Relaxed structures from a DFT study of a Si dangling bond (backed by two Si and one O) near the interface of HfO2/SiO2 on Si(001)

They can include metastable forms and reference structures, such as a clean host or a free molecule. Learned potentials proposed many of the starting structures, and made any amorphous part.

A reaction's end (ClH5Hf33O130Si122), relaxed in r2SCAN:
291
Lattice="10.8885 0 0 0 10.8885 0 1.0762 -0.3654 37.9438" pbc="T T T"
O 2.861 2.738 0.132
O 8.325 8.12 0.182
Si 9.47 9.275 0.242
Si 4.042 3.861 0.268
Si 1.599 1.74 0.404
Si 2.013 7.056 0.359
Si 4.112 9.396 0.399
Si 7.208 6.977 0.478
Si 7.521 1.805 0.551
Si 9.192 3.587 0.586
Si 0.252 8.156 1.523
Si 2.836 0.059 1.597
Si 5.685 2.789 1.635
Si 8.496 0.028 1.697
Si 3.041 5.472 1.703
Si 5.642 8.204 1.725
Si 0.11 2.775 1.839
Si 8.318 5.393 1.779
Si 4.282 1.387 2.959
Si 9.794 6.804 2.979
Si 1.539 9.539 2.982
Si 7.044 9.583 3.029
Si 6.937 4.112 3.142
Si 1.572 4.168 3.054
Si 4.353 6.813 3.112
Si 9.793 1.304 3.178
Si 5.64 0.037 4.367
Si 2.939 2.749 4.359
Si 8.359 2.715 4.425
Si 0.225 5.501 4.424
Si 2.922 8.199 4.37
Si 8.414 8.177 4.352
Si 0.267 -0.042 4.478
Si 5.656 5.477 4.518
Si 4.295 9.553 5.748
Si 1.617 1.383 5.773
Si 6.991 1.373 5.768
Si 4.261 4.092 5.787
Si 9.744 4.102 5.76
Si 7.068 6.847 5.79
Si 1.578 6.856 5.768
Si 9.744 9.509 5.781
Si 2.962 0.03 7.145
Si 8.371 0.007 7.102
Si 0.225 2.74 7.119
Si 5.647 2.741 7.124
Si 2.92 5.483 7.122
Si 8.404 5.461 7.149
Si 0.215 8.171 7.149
Si 5.672 8.202 7.124
Si 4.325 1.391 8.511
Si 9.726 1.373 8.464
Si 1.571 4.128 8.481
Si 7.01 4.095 8.485
Si 4.304 6.821 8.481
Si 9.754 6.819 8.525
Si 1.579 9.541 8.486
Si 7.036 9.558 8.495
Si 11.066 -0.009 9.819
Si 8.358 2.72 9.841
Si 2.967 2.797 9.825
Si 2.96 8.194 9.845
Si 5.702 0.038 9.861
Si 5.66 5.458 9.852
Si 11.107 5.456 9.876
Si 8.376 8.187 9.869
Si 1.573 1.394 11.061
Si 9.691 4.098 11.189
Si 1.595 6.837 11.208
Si 7 6.826 11.219
Si 4.36 9.55 11.192
Si 7.037 1.373 11.28
Si 4.33 4.116 11.264
Si 9.713 9.549 11.257
Si 2.973 0.102 12.398
Si 11.075 2.67 12.42
Si 2.978 5.53 12.592
Si 8.347 5.469 12.579
Si 5.691 8.197 12.625
Si 11.116 8.187 12.572
Si 8.338 -0.027 12.69
Si 5.692 2.744 12.656
Si 1.541 4.059 13.697
Si 1.668 9.626 13.743
Si 4.29 1.327 13.928
Si 9.798 1.34 13.913
Si 9.742 6.828 13.931
Si 7.023 4.13 14.043
Si 4.266 6.928 14.039
Si 7.01 9.496 14.155
Si 2.639 2.543 15.056
Si 10.955 5.197 15.067
Si 0.568 0.214 15.164
Si 8.751 2.974 15.189
Si 3.282 8.781 15.201
Si 5.097 10.411 15.24
Si 5.857 5.783 15.32
Si 8.251 7.861 15.461
O 1.581 1.419 15.599
O 9.864 4.096 15.672
O 7.069 6.781 15.776
H 0.865 5.818 16.147
O 3.059 3.357 16.399
O 8.236 2.173 16.52
H 5.365 -0.047 16.644
O 11.219 10.314 16.595
O 5.103 5.446 16.727
O 2.464 8.649 16.66
O 8.932 8.125 16.942
Si 1.289 9.384 17.525
O 6.486 3.554 17.786
Si 7.88 2.748 17.993
Si 2.6 3.392 17.951
O 10.075 5.956 17.979
O 1.082 3.995 18.093
Si 5.33 4.638 18.102
Si 9.794 7.537 18.197
O 11.224 8.304 18.25
O 2.685 1.895 18.542
O 9.228 3.531 18.483
O 3.849 4.199 18.632
Si 10.515 4.534 18.65
O 2.087 10.229 18.689
O 7.462 1.585 19.003
Cl 4.51 8.185 18.978
H 3.614 9.154 19.004
O 5.993 5.521 19.283
Si 2.111 0.765 19.526
O 9.001 7.762 19.618
O 0.593 1.23 19.867
O 6.691 10.158 19.998
O 10.719 4.78 20.222
Si 7.552 0.614 20.279
O 9.145 0.3 20.44
Si 6.375 5.172 20.821
O 2.978 0.576 20.863
Si 10.42 1.047 21.055
O 7.822 4.53 21.113
Si 9.161 8.007 21.221
Hf 5.935 8.812 21.214
O 5.264 4.139 21.431
O 6.328 6.652 21.504
O 10.323 8.969 21.616
O 7.1 1.281 21.668
O 3.26 5.77 21.679
Hf 9.717 4.483 21.838
O 10.072 2.438 21.888
O 7.791 8.564 21.999
O 9.296 6.594 22.068
O 1.551 7.712 22.145
O 4.154 8.25 22.05
O 2.828 3.145 22.159
Si 3.875 4.359 22.197
O 11.073 0.293 22.332
Si 2.998 7.175 22.422
O 5.378 10.299 22.542
Hf 3.146 1.03 22.805
Hf 0.678 9.238 23.134
O 11.291 4.835 23.151
Hf 7.548 6.643 23.32
O 2.56 9.971 23.301
Hf 6.564 0.853 23.524
O 4.89 1.968 23.579
O 1.593 1.821 23.753
O 6.461 5.003 23.823
O 3.832 4.584 23.856
O 8.853 4.866 23.941
Hf 10.435 1.545 23.959
O 8.415 1.987 24.009
O 3.309 7.167 24.09
O 5.87 7.591 24.093
Hf 4.451 9.178 24.101
Hf 1.834 3.834 24.187
Hf 10.411 6.036 24.739
O 11.448 7.826 24.661
O 10.621 10.602 24.728
O 8.706 7.447 24.782
O 6.221 10.139 24.869
O 3.714 0.348 25.048
Hf 7.502 3.605 25.012
Hf 5.029 5.906 25.005
O 10.987 3.075 25.261
O 6.573 1.666 25.534
O 1.356 5.477 25.487
Hf 4.532 2.2 25.72
O 2.708 3.016 25.911
O 5.584 4.003 25.938
Hf 2.147 7.314 26.015
O 3.7 8.776 26.014
O 6.69 6.259 26.342
O 3.747 6.015 26.525
O 8.593 9.764 26.517
O 9.763 5.99 26.61
Hf 6.809 -0.247 26.74
O 1.444 0.773 26.84
Hf 8.282 7.58 26.781
Hf 10.511 10.417 26.787
O 7.986 3.749 26.909
O 1.268 9.116 26.866
Hf 3.012 10.471 26.89
O 9.915 1.449 27.031
Hf 0.931 2.713 27.162
O 4.683 0.885 27.347
O 6.478 8.818 27.551
Hf 6.501 4.907 27.905
O 9.963 7.939 28.016
O 1.94 6.905 28.081
O 7.255 1.124 28.182
O 10.377 3.909 28.203
O 2.227 3.792 28.328
Hf 8.866 2.486 28.375
O 4.894 3.663 28.463
Hf 3.371 5.47 28.503
O 8.012 6.166 28.562
Hf 9.943 5.851 28.751
O 5.216 6.386 28.858
O 2.764 9.72 28.855
O 10.607 10.331 28.871
Hf 0.824 8.509 28.972
Hf 5.587 1.866 29.203
O 0.916 1.862 29.346
O 7.29 3.458 29.405
Hf 5.755 8.33 29.385
O 5.396 10.486 29.663
O 3.715 1.502 29.896
O 11.055 6.936 30.113
Hf 2.346 2.966 30.204
O 9.268 1.873 30.272
O 2.893 5.108 30.39
O 7.372 8.214 30.363
Hf 3.586 10.359 30.515
Hf 10.889 0.486 30.581
O 9.529 4.659 30.741
O 4.39 8.468 30.884
O 0.92 9.359 30.88
O 5.843 2.491 31.238
Hf 7.919 3.238 31.393
O 1.933 0.856 31.605
O 1.045 3.682 31.659
Si 7.702 8.403 31.933
Si 10.568 4.5 31.959
O 3.494 3.375 32.073
O 7.062 4.922 32.072
Hf 11.157 7.864 32.13
O 9.164 7.841 32.196
O 9.873 0.085 32.275
O 2.385 7.207 32.256
O 7.453 9.949 32.316
Si 4.823 2.59 32.511
Hf 2.505 5.179 32.462
O 7.803 1.704 32.631
O 11.226 5.812 32.621
O 6.492 7.585 32.747
O 3.196 9.833 32.696
Si 8.402 0.242 32.922
O 4.249 1.11 32.888
O 4.715 5.94 32.944
Hf 4.046 7.95 32.95
Si 2.735 0.47 32.992
O 9.749 3.591 33.065
Si 6.366 5.934 33.087
O 5.436 3.308 33.843
O 11.19 8.717 33.921
O 1.915 0.775 34.314
O 2.426 5.198 34.425
O 8.258 0.064 34.547
O 7.179 5.835 34.501
Si 9.972 3.438 34.724
O 3.406 7.619 34.811
O 11.498 2.882 35.066
O 9.25 7.467 35.235
O 3.479 2.538 35.326
O 8.777 2.512 35.257
O 9.63 4.914 35.279
Si 1.947 1.956 35.436
Si 5.106 2.794 35.369
Si 2.433 6.457 35.437
Si 10.747 8.139 35.352
O 6.19 1.566 35.523
Si 8.477 6.061 35.464
Si 7.804 1.24 35.555
O 11.815 6.985 35.731
O 5.436 3.807 36.607
O 10.8 9.23 36.59
O 1.857 1.271 36.904
O 2.866 5.892 36.902
O 7.857 5.999 36.966
O 8.153 0.781 37.056
H 5.837 9.603 37.133
H 10.758 3.647 37.204
O 4.106 7.894 37.868

A reaction's end (ClH5Hf33O130Si122), relaxed in r2SCAN:
291
Lattice="10.8885 0 0 0 10.8885 0 1.0762 -0.3654 37.9438" pbc="T T T"
O 2.853 2.744 0.125
O 8.316 8.127 0.176
Si 9.462 9.28 0.24
Si 4.035 3.867 0.266
Si 1.593 1.745 0.4
Si 2.004 7.058 0.356
Si 4.102 9.399 0.391
Si 7.513 1.81 0.548
Si 7.2 6.983 0.474
Si 9.183 3.591 0.58
Si 0.242 8.16 1.519
Si 2.828 0.063 1.589
Si 5.676 2.794 1.63
Si 8.488 0.033 1.692
Si 3.032 5.476 1.699
Si 5.632 8.209 1.717
Si 0.101 2.779 1.832
Si 8.309 5.397 1.772
Si 4.271 1.391 2.951
Si 1.561 4.172 3.046
Si 9.784 6.808 2.973
Si 1.529 9.544 2.975
Si 7.034 9.588 3.02
Si 6.927 4.118 3.136
Si 4.343 6.819 3.106
Si 9.784 1.309 3.172
Si 8.402 8.181 4.343
Si 5.629 0.041 4.357
Si 8.348 2.721 4.418
Si 2.928 2.752 4.351
Si 0.213 5.503 4.413
Si 2.911 8.204 4.363
Si 0.256 -0.038 4.47
Si 5.645 5.482 4.511
Si 4.284 9.559 5.738
Si 1.606 1.387 5.764
Si 6.978 1.378 5.757
Si 4.249 4.095 5.777
Si 9.733 4.107 5.75
Si 1.565 6.857 5.755
Si 7.055 6.855 5.78
Si 9.732 9.512 5.771
Si 2.95 0.034 7.135
Si 8.357 0.011 7.088
Si 0.212 2.744 7.108
Si 5.633 2.743 7.114
Si 2.907 5.486 7.109
Si 8.39 5.468 7.135
Si 0.202 8.169 7.136
Si 5.658 8.21 7.116
Si 9.713 1.375 8.448
Si 4.31 1.395 8.504
Si 1.56 4.131 8.469
Si 6.995 4.102 8.466
Si 4.286 6.827 8.467
Si 9.736 6.825 8.513
Si 1.569 9.537 8.468
Si 7.021 9.568 8.486
Si 11.053 -0.017 9.792
Si 8.341 2.726 9.818
Si 2.952 2.801 9.819
Si 5.643 5.465 9.828
Si 2.946 8.197 9.84
Si 5.685 0.042 9.857
Si 11.092 5.46 9.857
Si 8.362 8.198 9.858
Si 1.561 1.373 11.035
Si 4.317 4.133 11.249
Si 9.682 4.094 11.163
Si 1.567 6.84 11.195
Si 6.973 6.839 11.193
Si 4.351 9.546 11.193
Si 9.704 9.559 11.246
Si 7.018 1.394 11.263
Si 2.958 0.098 12.391
Si 11.049 2.637 12.384
Si 8.326 5.477 12.527
Si 5.678 2.767 12.649
Si 2.955 5.54 12.573
Si 5.676 8.19 12.634
Si 11.097 8.192 12.57
Si 8.327 0.001 12.663
Si 1.547 4.003 13.629
Si 1.657 9.624 13.746
Si 4.28 1.337 13.911
Si 9.774 1.35 13.92
Si 9.686 6.832 13.9
Si 7.023 4.173 14.017
Si 4.21 6.939 14.046
Si 7.02 9.529 14.123
Si 10.939 5.168 14.915
Si 2.622 2.523 15.062
Si 0.541 0.2 15.159
Si 8.736 3.012 15.18
Si 3.287 8.832 15.226
Si 5.114 10.437 15.217
Si 5.817 5.803 15.297
Si 8.222 7.889 15.455
O 1.557 1.403 15.597
O 9.904 4.107 15.655
O 6.897 6.968 15.678
Cl 1.407 6.177 16.129
O 3.047 3.32 16.41
O 8.156 2.274 16.513
H 5.39 -0.01 16.615
O 11.178 10.282 16.569
O 5.187 5.353 16.729
O 2.547 8.809 16.72
H 8.253 5.163 16.915
O 8.907 8.028 16.953
H 7.672 5.424 17.284
Si 1.278 9.421 17.552
Si 7.841 2.705 18.042
Si 2.577 3.373 17.961
O 6.38 3.417 18.029
O 1.036 3.896 18.107
O 10.111 5.918 18.073
Si 5.295 4.609 18.151
Si 9.812 7.503 18.212
O 11.22 8.296 18.229
O 9.196 3.485 18.538
O 2.718 1.896 18.583
O 3.78 4.251 18.635
Si 10.506 4.469 18.697
O 1.919 10.295 18.746
O 7.539 1.415 18.938
O 5.953 5.552 19.297
Si 2.075 0.795 19.558
O 9.017 7.753 19.637
O 0.584 1.346 19.929
O 6.7 10.042 19.993
Si 7.571 0.513 20.263
O 10.745 4.694 20.267
O 9.166 0.234 20.486
Si 6.386 5.172 20.818
O 2.947 0.598 20.898
Si 10.415 1.04 21.086
O 7.828 4.514 21.098
Si 9.201 7.987 21.237
Hf 6.004 8.785 21.32
O 5.276 4.145 21.444
O 6.382 6.648 21.515
O 7.089 1.202 21.637
O 10.361 8.952 21.622
O 3.253 5.754 21.676
O 10.029 2.407 21.945
Hf 9.712 4.453 21.861
O 4.149 8.227 21.89
O 9.321 6.57 22.079
O 7.858 8.556 22.068
O 2.838 3.145 22.189
Si 3.884 4.361 22.206
O 1.551 7.694 22.162
O 11.092 0.285 22.353
Si 3.015 7.182 22.38
O 5.408 10.267 22.579
Hf 3.14 1.037 22.813
Hf 0.7 9.232 23.141
O 11.292 4.819 23.167
Hf 7.586 6.633 23.34
O 2.596 9.95 23.302
Hf 6.581 0.851 23.529
O 4.904 1.956 23.583
O 1.592 1.819 23.771
O 6.471 5.005 23.826
O 3.842 4.597 23.864
Hf 10.438 1.538 23.982
O 8.408 1.978 24.019
O 8.86 4.864 23.966
O 5.884 7.613 24.045
O 3.35 7.204 24.056
Hf 4.446 9.192 24.129
Hf 1.845 3.833 24.193
Hf 10.432 6.032 24.75
O 11.466 7.825 24.675
O 10.632 10.593 24.742
O 8.733 7.451 24.795
O 6.221 10.152 24.893
Hf 7.501 3.604 25.022
Hf 5.042 5.923 24.991
O 3.715 0.345 25.064
O 10.993 3.079 25.275
O 6.577 1.672 25.549
O 1.381 5.481 25.488
Hf 4.542 2.202 25.725
O 2.718 3.014 25.918
O 5.589 4.013 25.94
Hf 2.162 7.319 26.019
O 3.719 8.778 26.034
O 6.7 6.274 26.33
O 3.764 6.025 26.517
O 8.6 9.768 26.527
O 9.785 5.993 26.621
Hf 6.818 -0.242 26.757
Hf 8.296 7.587 26.789
Hf 10.519 10.415 26.797
O 1.45 0.775 26.852
O 7.995 3.758 26.914
O 1.282 9.12 26.874
Hf 3.018 10.477 26.907
O 9.918 1.448 27.035
Hf 0.937 2.715 27.169
O 4.687 0.895 27.358
O 6.488 8.82 27.559
Hf 6.508 4.917 27.898
O 9.975 7.948 28.022
O 1.951 6.908 28.079
O 7.262 1.133 28.195
O 10.385 3.912 28.211
O 2.234 3.796 28.329
Hf 8.873 2.492 28.38
O 4.901 3.673 28.461
Hf 3.38 5.471 28.5
O 8.02 6.175 28.556
Hf 9.951 5.854 28.757
O 5.224 6.391 28.855
O 2.77 9.724 28.869
O 10.617 10.334 28.879
Hf 0.835 8.512 28.98
Hf 5.593 1.879 29.206
O 0.921 1.867 29.35
O 7.295 3.469 29.406
Hf 5.759 8.333 29.389
O 5.405 10.491 29.666
O 3.722 1.51 29.9
O 11.067 6.937 30.116
Hf 2.351 2.972 30.206
O 9.275 1.882 30.277
O 2.904 5.115 30.387
O 7.377 8.211 30.366
Hf 3.6 10.367 30.523
Hf 10.895 0.491 30.588
O 9.531 4.67 30.74
O 4.398 8.475 30.89
O 0.92 9.364 30.887
O 5.845 2.504 31.238
Hf 7.922 3.246 31.395
O 1.938 0.861 31.606
O 1.047 3.691 31.656
Si 7.705 8.406 31.936
Si 10.569 4.508 31.959
O 3.494 3.381 32.074
O 7.064 4.93 32.069
Hf 11.158 7.869 32.136
O 9.165 7.844 32.198
O 9.874 0.093 32.278
O 2.388 7.214 32.257
O 7.455 9.953 32.312
Si 4.825 2.599 32.512
Hf 2.508 5.187 32.461
O 7.801 1.708 32.628
O 11.228 5.817 32.624
O 3.201 9.839 32.7
O 6.493 7.591 32.751
Si 8.401 0.248 32.92
O 4.253 1.116 32.885
O 4.716 5.945 32.942
Si 2.738 0.477 32.994
Hf 4.049 7.955 32.955
O 9.748 3.596 33.06
Si 6.366 5.939 33.086
O 5.436 3.317 33.842
O 11.189 8.726 33.923
O 1.914 0.781 34.313
O 2.427 5.202 34.422
O 8.252 0.068 34.544
O 7.177 5.837 34.499
Si 9.97 3.443 34.721
O 3.405 7.622 34.813
O 11.496 2.888 35.059
O 9.248 7.472 35.23
O 3.476 2.545 35.32
O 8.774 2.516 35.251
O 9.628 4.919 35.275
Si 1.944 1.963 35.434
Si 5.103 2.802 35.369
Si 2.43 6.459 35.436
Si 10.744 8.145 35.352
O 6.185 1.572 35.519
Si 8.475 6.065 35.462
Si 7.799 1.246 35.552
O 11.811 6.988 35.726
O 5.431 3.815 36.605
O 10.796 9.235 36.588
O 1.852 1.277 36.899
O 2.858 5.892 36.9
O 7.853 6.003 36.962
O 8.147 0.786 37.052
H 5.825 9.604 37.123
H 10.748 3.65 37.196
O 4.095 7.897 37.861

A reaction's end (ClH5Hf33O130Si122), relaxed in r2SCAN:
291
Lattice="10.8885 0 0 0 10.8885 0 1.0762 -0.3654 37.9438" pbc="T T T"
O 2.859 2.736 0.131
O 8.322 8.119 0.183
Si 9.467 9.273 0.243
Si 4.04 3.86 0.27
Si 1.597 1.739 0.404
Si 2.01 7.054 0.359
Si 4.109 9.393 0.399
Si 7.205 6.976 0.479
Si 7.518 1.804 0.551
Si 9.189 3.585 0.587
Si 0.249 8.154 1.524
Si 2.833 0.058 1.597
Si 5.682 2.787 1.636
Si 8.493 0.026 1.697
Si 3.037 5.47 1.704
Si 5.639 8.203 1.726
Si 0.107 2.773 1.839
Si 8.315 5.391 1.78
Si 4.278 1.385 2.959
Si 9.791 6.802 2.98
Si 1.536 9.538 2.982
Si 7.041 9.581 3.029
Si 6.934 4.11 3.143
Si 1.568 4.166 3.054
Si 4.349 6.812 3.113
Si 9.791 1.302 3.179
Si 5.636 0.035 4.368
Si 2.935 2.746 4.36
Si 8.356 2.713 4.426
Si 0.221 5.498 4.425
Si 2.919 8.197 4.371
Si 8.41 8.175 4.352
Si 0.264 -0.044 4.478
Si 5.652 5.475 4.518
Si 4.291 9.551 5.749
Si 1.613 1.381 5.773
Si 6.987 1.371 5.768
Si 4.257 4.09 5.787
Si 9.74 4.1 5.76
Si 7.064 6.845 5.79
Si 1.574 6.854 5.769
Si 9.741 9.507 5.78
Si 2.958 0.027 7.146
Si 8.368 0.005 7.101
Si 0.221 2.737 7.119
Si 5.643 2.739 7.124
Si 2.916 5.481 7.122
Si 8.399 5.458 7.149
Si 0.211 8.168 7.15
Si 5.668 8.199 7.125
Si 4.321 1.389 8.511
Si 9.722 1.37 8.464
Si 1.567 4.125 8.481
Si 7.005 4.093 8.486
Si 4.3 6.818 8.481
Si 9.749 6.817 8.525
Si 1.576 9.538 8.486
Si 7.033 9.555 8.494
Si 11.062 -0.012 9.818
Si 8.352 2.717 9.841
Si 2.964 2.795 9.825
Si 2.956 8.19 9.846
Si 5.699 0.035 9.858
Si 5.655 5.456 9.853
Si 11.102 5.454 9.875
Si 8.371 8.183 9.87
Si 1.57 1.39 11.059
Si 9.686 4.097 11.187
Si 1.59 6.831 11.21
Si 6.994 6.823 11.222
Si 4.358 9.546 11.19
Si 7.03 1.37 11.278
Si 4.324 4.115 11.266
Si 9.71 9.545 11.257
Si 2.972 0.098 12.394
Si 11.07 2.669 12.415
Si 2.971 5.526 12.598
Si 8.342 5.467 12.58
Si 5.683 8.194 12.629
Si 11.113 8.183 12.572
Si 8.332 -0.03 12.685
Si 5.684 2.74 12.656
Si 1.534 4.051 13.7
Si 1.669 9.622 13.738
Si 4.282 1.323 13.927
Si 9.794 1.337 13.903
Si 9.739 6.826 13.932
Si 7.017 4.125 14.043
Si 4.255 6.931 14.047
Si 7.006 9.495 14.154
Si 2.626 2.529 15.059
Si 10.947 5.192 15.068
Si 0.556 0.203 15.152
Si 8.747 2.965 15.185
Si 3.273 8.788 15.217
Si 5.095 10.412 15.239
Si 5.852 5.782 15.316
Si 8.247 7.861 15.46
O 1.569 1.404 15.609
O 9.856 4.089 15.673
O 7.064 6.781 15.764
H 0.855 5.814 16.149
O 3.055 3.352 16.396
O 8.238 2.154 16.513
H 5.369 -0.039 16.64
O 11.179 10.269 16.551
O 5.109 5.451 16.734
O 2.467 8.669 16.68
O 8.91 8.119 16.949
Si 1.265 9.394 17.528
O 6.47 3.521 17.761
Si 2.59 3.398 17.946
Si 7.872 2.728 17.983
O 10.049 5.942 17.978
O 1.071 3.999 18.079
Si 5.332 4.616 18.094
Si 9.785 7.527 18.194
O 11.22 8.276 18.23
O 9.212 3.519 18.479
O 2.697 1.915 18.556
O 3.831 4.231 18.621
Si 10.5 4.522 18.643
O 1.948 10.296 18.683
Cl 4.78 8.319 18.869
O 7.45 1.574 19.001
H 4.039 7.296 19.135
O 6 5.475 19.289
Si 2.082 0.79 19.525
O 9.002 7.756 19.622
O 0.595 1.339 19.901
O 6.718 10.142 20.002
O 10.715 4.764 20.215
Si 7.564 0.609 20.281
O 9.161 0.32 20.436
Si 6.386 5.154 20.831
O 2.951 0.592 20.865
Si 10.424 1.076 21.068
O 7.83 4.516 21.128
Si 9.172 8.004 21.222
Hf 5.959 8.807 21.234
O 5.267 4.132 21.444
O 6.342 6.642 21.499
O 10.331 8.973 21.609
O 7.106 1.27 21.671
O 3.27 5.777 21.659
Hf 9.728 4.488 21.844
O 10.059 2.446 21.928
O 4.154 8.241 22.004
O 7.809 8.558 22.016
O 9.308 6.593 22.072
O 1.549 7.706 22.144
O 2.822 3.155 22.164
Si 3.874 4.364 22.197
O 11.073 0.299 22.335
Si 3 7.18 22.414
O 5.383 10.296 22.546
Hf 3.139 1.034 22.794
Hf 0.682 9.242 23.13
O 11.301 4.847 23.153
Hf 7.559 6.641 23.322
O 2.568 9.967 23.295
Hf 6.562 0.855 23.528
O 4.887 1.968 23.578
O 1.593 1.823 23.757
O 6.464 5.005 23.823
O 3.828 4.6 23.852
O 8.858 4.868 23.948
Hf 10.434 1.545 23.971
O 8.411 1.98 24.023
O 3.318 7.18 24.079
O 5.873 7.597 24.076
Hf 4.449 9.184 24.101
Hf 1.836 3.836 24.188
Hf 10.417 6.04 24.743
O 11.454 7.83 24.66
O 10.627 10.597 24.729
O 8.711 7.449 24.784
O 6.218 10.141 24.874
Hf 7.502 3.606 25.013
Hf 5.034 5.913 25.001
O 3.713 0.346 25.052
O 10.988 3.083 25.264
O 6.567 1.669 25.538
O 1.361 5.481 25.49
Hf 4.53 2.2 25.72
O 2.709 3.02 25.913
O 5.583 4.007 25.935
Hf 2.15 7.318 26.015
O 3.704 8.777 26.013
O 6.691 6.265 26.339
O 3.751 6.02 26.521
O 8.593 9.767 26.518
O 9.767 5.994 26.613
Hf 6.809 -0.245 26.743
O 1.445 0.775 26.842
Hf 8.284 7.584 26.783
Hf 10.512 10.417 26.788
O 7.987 3.752 26.909
O 1.27 9.118 26.867
Hf 3.013 10.473 26.891
O 9.915 1.45 27.027
Hf 0.932 2.716 27.164
O 4.681 0.888 27.35
O 6.479 8.821 27.553
Hf 6.502 4.911 27.902
O 9.964 7.944 28.018
O 1.942 6.909 28.08
O 7.256 1.127 28.184
O 10.377 3.911 28.204
O 2.228 3.795 28.328
Hf 8.866 2.488 28.374
O 4.895 3.667 28.462
Hf 3.372 5.473 28.501
O 8.013 6.17 28.56
Hf 9.943 5.853 28.753
O 5.217 6.389 28.856
O 2.765 9.722 28.857
O 10.61 10.334 28.871
Hf 0.826 8.511 28.973
Hf 5.587 1.87 29.203
O 0.917 1.866 29.346
O 7.291 3.462 29.404
Hf 5.755 8.332 29.386
O 5.397 10.489 29.664
O 3.716 1.506 29.897
O 11.057 6.938 30.113
Hf 2.347 2.969 30.204
O 9.269 1.876 30.271
O 2.896 5.112 30.388
O 7.372 8.213 30.364
Hf 3.588 10.362 30.516
Hf 10.889 0.489 30.582
O 9.529 4.662 30.741
O 4.392 8.472 30.886
O 0.92 9.362 30.881
O 5.843 2.496 31.238
Hf 7.919 3.241 31.392
O 1.933 0.86 31.605
O 1.045 3.686 31.658
Si 7.702 8.405 31.934
Si 10.568 4.504 31.959
O 3.494 3.378 32.073
O 7.062 4.925 32.072
Hf 11.156 7.867 32.132
O 9.163 7.843 32.196
O 9.873 0.088 32.274
O 2.385 7.211 32.257
O 7.452 9.951 32.315
Si 4.823 2.594 32.511
Hf 2.505 5.183 32.461
O 7.803 1.706 32.629
O 11.226 5.815 32.622
O 6.492 7.588 32.749
O 3.196 9.836 32.697
Si 8.401 0.245 32.92
O 4.249 1.113 32.887
O 4.714 5.943 32.944
Si 2.735 0.474 32.992
Hf 4.046 7.953 32.952
O 9.749 3.593 33.064
Si 6.365 5.936 33.087
O 5.435 3.311 33.843
O 11.188 8.72 33.923
O 1.914 0.778 34.314
O 2.426 5.2 34.424
O 8.256 0.066 34.545
O 7.177 5.836 34.501
Si 9.971 3.44 34.724
O 3.405 7.62 34.812
O 11.497 2.884 35.065
O 9.248 7.468 35.235
O 3.477 2.54 35.326
O 8.776 2.514 35.256
O 9.629 4.915 35.279
Si 1.946 1.958 35.437
Si 5.105 2.796 35.37
Si 2.432 6.457 35.437
Si 10.745 8.141 35.353
O 6.189 1.568 35.522
Si 8.475 6.062 35.464
Si 7.802 1.242 35.554
O 11.813 6.985 35.73
O 5.435 3.808 36.609
O 10.798 9.229 36.591
O 1.855 1.272 36.904
O 2.863 5.892 36.902
O 7.855 5.999 36.966
O 8.151 0.782 37.055
H 5.836 9.599 37.133
H 10.755 3.644 37.204
O 4.104 7.892 37.868
